Relaxed crystal structures

AcF3 (P63/m), relaxed in r2SCAN:
{"group": "P6_3/m", "cell": {"a": 6.513, "c": 4.045}, "sites": [["Ac", "2c", "1/3", "2/3", 0.25], ["F", "6h", 0.4189, 0.0877, 0.25]]}

LuF3 (P63/m), relaxed in r2SCAN:
{"group": "P6_3/m", "cell": {"a": 5.77, "c": 3.495}, "sites": [["Lu", "2c", "1/3", "2/3", 0.25], ["F", "6h", 0.4032, 0.0848, 0.25]]}

BiF3 (P63/m), relaxed in r2SCAN:
{"group": "P6_3/m", "cell": {"a": 6.101, "c": 3.751}, "sites": [["Bi", "2c", "1/3", "2/3", 0.25], ["F", "6h", 0.4062, 0.0862, 0.25]]}

CeBr3 (P63/m), relaxed in r2SCAN:
{"group": "P6_3/m", "cell": {"a": 8.057, "c": 4.427}, "sites": [["Ce", "2c", "1/3", "2/3", 0.25], ["Br", "6h", 0.3876, 0.0865, 0.25]]}
